Relaxed structures from a DFT study of one H atom on free-standing pristine graphene

They can include metastable forms, forms that only their symmetry keeps from distorting, and reference structures, such as a clean host or a free molecule. Many lattices were held, and may come from another functional. Learned potentials proposed many of the starting structures, and made any amorphous part.

A sheet (72 C and 1 H atoms, net moment 1 μB), relaxed in r2SCAN+rVV10:
73
Lattice="14.7365 0 0 -7.3683 12.7622 0 0 0 14" pbc="T T F"
C 6.14 0.71 6.138
C 8.594 0.71 6.138
C 4.915 1.42 6.149
C 7.367 1.419 6.124
C 9.82 1.42 6.149
C 4.912 2.836 6.138
C 7.367 2.836 6.119
C 9.822 2.836 6.138
C 6.14 3.545 6.125
C 8.594 3.545 6.124
C 6.14 4.962 6.138
C 8.595 4.962 6.138
C 7.367 5.668 6.149
C 3.686 0.711 6.193
C 11.048 0.711 6.192
C 2.461 1.42 6.219
C 12.273 1.42 6.219
C -0.001 2.829 6.249
C 2.457 2.837 6.191
C 12.277 2.837 6.191
C -1.231 3.545 6.211
C 1.229 3.545 6.211
C 3.684 3.546 6.157
C 11.05 3.546 6.156
C -1.23 4.961 6.19
C 1.227 4.961 6.191
C 3.683 4.963 6.16
C 11.051 4.963 6.16
C -2.458 5.672 6.177
C -0.001 5.672 6.193
C 2.456 5.672 6.177
C 4.911 5.671 6.157
C 9.823 5.671 6.156
C -2.459 7.091 6.19
C -0.001 7.09 6.19
C 2.457 7.091 6.19
C 4.911 7.088 6.191
C 7.367 7.086 6.192
C 9.823 7.088 6.191
C -3.687 7.798 6.21
C -1.23 7.799 6.192
C 1.227 7.8 6.192
C 3.684 7.798 6.211
C 6.14 7.793 6.219
C 8.593 7.793 6.219
C -3.691 9.221 6.248
C -1.231 9.219 6.19
C 1.229 9.219 6.19
C 3.689 9.221 6.249
C -2.457 9.928 6.21
C -0.001 9.927 6.176
C 2.454 9.928 6.21
C -2.455 11.346 6.19
C -0.001 11.345 6.159
C 2.453 11.346 6.19
C -3.681 12.058 6.219
C -1.229 12.054 6.156
C 1.226 12.054 6.156
C 3.678 12.058 6.219
C 1.237 0.706 6.317
C 13.498 0.706 6.316
C -0.001 1.421 6.321
C 6.146 9.21 6.317
C 8.588 9.21 6.316
C -4.911 9.925 6.321
C 4.908 9.925 6.321
C -4.911 11.354 6.316
C 4.909 11.354 6.316
C 7.367 9.892 6.405
C -6.111 12.071 6.405
C 6.109 12.071 6.405
C 7.367 11.344 6.759
H 7.367 11.345 7.881

A sheet (72 C and 1 H atoms, net moment 1 μB), relaxed in r2SCAN+rVV10:
73
Lattice="14.7365 0 0 -7.3683 12.7622 0 0 0 14" pbc="T T F"
C 1.227 0.709 5.663
C 3.683 0.709 5.667
C 6.139 0.709 5.67
C 8.595 0.709 5.67
C 11.051 0.709 5.668
C 13.507 0.709 5.664
C -0.001 1.418 5.665
C 2.455 1.418 5.666
C 4.911 1.418 5.669
C 7.367 1.418 5.67
C 9.823 1.418 5.669
C 12.279 1.418 5.666
C -0.001 2.836 5.668
C 2.455 2.836 5.667
C 4.911 2.836 5.668
C 7.367 2.836 5.67
C 9.823 2.836 5.67
C 12.279 2.836 5.668
C -1.229 3.545 5.668
C 1.226 3.545 5.668
C 3.683 3.545 5.668
C 6.139 3.545 5.669
C 8.595 3.545 5.67
C 11.051 3.545 5.669
C -1.229 4.963 5.669
C 1.227 4.963 5.668
C 3.683 4.963 5.668
C 6.139 4.963 5.669
C 8.595 4.963 5.67
C 11.051 4.963 5.67
C -2.457 5.672 5.67
C -0.001 5.672 5.669
C 2.455 5.672 5.668
C 4.911 5.672 5.668
C 7.367 5.672 5.669
C 9.823 5.672 5.67
C -2.457 7.09 5.67
C -0.001 7.09 5.67
C 2.455 7.09 5.668
C 4.911 7.09 5.668
C 7.367 7.09 5.668
C 9.823 7.09 5.67
C -3.685 7.799 5.67
C -1.229 7.799 5.67
C 1.227 7.799 5.669
C 3.683 7.799 5.668
C 6.139 7.799 5.668
C 8.595 7.799 5.669
C -3.685 9.217 5.67
C -1.229 9.217 5.67
C 1.227 9.217 5.669
C 3.683 9.217 5.668
C 6.139 9.217 5.667
C 8.595 9.217 5.668
C -4.913 9.926 5.669
C -2.457 9.926 5.67
C -0.001 9.926 5.67
C 2.455 9.926 5.669
C 4.911 9.926 5.667
C 7.367 9.926 5.665
C -4.913 11.344 5.668
C -2.457 11.344 5.67
C -0.001 11.344 5.67
C 2.455 11.344 5.669
C 4.911 11.344 5.667
C 7.367 11.344 5.663
C -6.141 12.054 5.665
C -3.685 12.053 5.669
C -1.229 12.053 5.67
C 1.227 12.053 5.67
C 3.683 12.053 5.668
C 6.139 12.053 5.665
H 7.364 12.758 8.337
